Relaxed point defects in Fe5Ni7 (C2/m)

Each is one defect in a periodic cell, named by the atoms that it adds and removes. Nearby atoms may have rearranged, and its site needn't be the most stable one. Unless it was free, the lattice is the bulk crystal's, which may come from another functional.

One Fe vacancy (Fe29Ni42, net moment 111.1 μB), relaxed in r2SCAN:
71
Lattice="5.2713 -5.1696 7.2348 10.5427 0 14.4697 -0.1398 0 14.4691" pbc="T T T"
Ni 0.003 0 3.609
Fe 1.736 -1.704 3.681
Fe 3.51 -1.661 5.438
Ni 1.706 0 5.436
Ni 1.72 -1.725 7.243
Fe 5.258 -1.732 7.234
Fe -0.07 0 7.247
Ni 3.473 0 7.235
Ni 5.285 -3.456 9.047
Ni 3.473 -1.735 9.046
Fe 1.697 0 9.005
Ni 5.274 0 9.051
Fe 3.509 -3.465 10.796
Ni 5.238 -1.732 10.849
Ni -0.088 0 10.847
Fe 3.495 0 10.792
Fe 7.008 -3.465 10.915
Fe 6.962 0 10.907
Ni 1.648 0 12.64
Ni 5.197 0 12.649
Fe 8.782 -3.509 12.673
Ni 5.194 -3.445 12.658
Fe 3.414 -1.726 12.699
Ni 6.999 -1.737 12.66
Fe 8.755 0 12.703
Ni 3.413 -3.434 14.476
Ni 6.991 -3.444 14.478
Fe 10.529 -3.437 14.469
Ni 1.642 -1.706 14.476
Fe 5.195 -1.721 14.467
Ni 8.755 -1.727 14.451
Fe -0.14 0 14.465
Ni 3.425 0 14.469
Ni 6.98 0 14.467
Fe 6.978 -1.705 16.222
Ni 5.201 -3.423 16.281
Ni 8.745 -3.434 16.281
Ni 3.391 -1.704 16.311
Ni 10.556 -1.714 16.282
Fe 1.696 0 16.252
Ni 5.183 0 16.279
Ni 8.757 0 16.264
Fe 3.45 -3.454 18.035
Fe 8.78 -1.705 18.031
Fe 6.861 -3.391 18.138
Ni 10.51 -3.438 18.084
Ni 5.1 -1.658 18.096
Fe 6.89 0 18.15
Ni 5.12 -3.448 19.888
Fe 8.686 -3.443 19.934
Ni 12.271 -3.433 19.895
Ni 6.915 -1.719 19.914
Ni 10.466 -1.724 19.892
Ni 5.155 0 19.932
Fe 8.695 0 19.957
Ni 6.913 -3.464 21.711
Fe 10.466 -3.449 21.701
Ni 14.026 -3.442 21.686
Ni 8.685 -1.736 21.711
Ni 6.908 0 21.726
Ni 8.662 -3.465 23.546
Fe 12.249 -3.465 23.457
Fe 6.911 -1.727 23.472
Ni 10.473 -1.747 23.516
Ni 8.69 0 23.506
Ni 10.371 -3.512 25.331
Fe 8.722 -1.716 25.27
Fe 12.132 -1.779 25.373
Ni 12.186 -3.451 27.149
Ni 10.392 -1.721 27.123
Fe 12.182 -3.443 30.707

One Ni vacancy (Fe30Ni41, net moment 113.3 μB), relaxed in r2SCAN:
71
Lattice="5.2713 -5.1696 7.2348 10.5427 0 14.4697 -0.1398 0 14.4691" pbc="T T T"
Fe 3.48 -1.706 5.47
Ni 1.729 0 5.507
Fe 5.277 -1.738 7.247
Ni 1.724 -1.728 7.263
Fe -0.06 0 7.277
Ni 3.5 0 7.253
Ni 5.28 -3.492 9.017
Fe 1.726 0 9.018
Ni 3.489 -1.755 9.062
Ni 5.274 0 9.069
Fe 3.596 -3.565 10.792
Fe 3.52 0 10.794
Fe 6.877 -3.565 10.912
Ni 5.236 -1.769 10.852
Ni -0.105 0 10.852
Fe 6.953 0 10.91
Ni 6.983 -1.755 12.642
Ni 1.662 0 12.64
Ni 5.199 0 12.635
Ni 5.193 -3.492 12.688
Fe 8.751 -3.463 12.705
Fe 3.435 -1.755 12.686
Fe 8.747 0 12.687
Ni 1.658 -1.718 14.449
Ni 8.749 -1.728 14.441
Ni 3.431 0 14.429
Ni 6.995 -3.442 14.498
Fe 10.548 -3.432 14.481
Fe 5.196 -1.738 14.458
Ni 6.973 0 14.452
Fe 6.993 -1.706 16.234
Fe 1.66 0 16.176
Ni 8.743 0 16.197
Ni 5.208 -3.439 16.295
Ni 8.761 -3.414 16.297
Ni 3.41 -1.709 16.277
Ni 10.551 -1.678 16.251
Ni 5.211 0 16.269
Fe 3.423 -3.42 18.031
Fe 8.868 -1.605 18.027
Fe 3.419 0 18.031
Fe 6.91 -3.42 18.143
Ni 10.508 -3.4 18.087
Ni 5.166 -1.704 18.087
Fe 12.148 -1.605 18.147
Fe 6.914 0 18.142
Ni 5.125 -3.439 19.879
Fe 8.706 -3.415 19.921
Ni 12.255 -3.414 19.877
Ni 6.923 -1.709 19.897
Ni 10.464 -1.678 19.922
Ni 5.122 0 19.904
Fe 8.673 0 19.997
Ni 6.93 -3.451 21.684
Fe 10.467 -3.432 21.693
Ni 14.021 -3.442 21.676
Ni 8.675 -1.718 21.724
Ni 6.902 0 21.744
Ni 8.681 -3.461 23.511
Fe 12.264 -3.463 23.469
Fe 6.898 -1.755 23.487
Ni 10.48 -1.731 23.529
Ni 8.671 0 23.533
Ni 10.438 -3.465 25.321
Fe 8.694 -1.749 25.266
Fe 12.182 -1.749 25.377
Ni 12.195 -3.461 27.131
Ni 10.396 -1.731 27.114
Fe 10.393 0 28.896
Ni 13.946 -3.451 28.959
Fe 12.169 -3.415 30.722
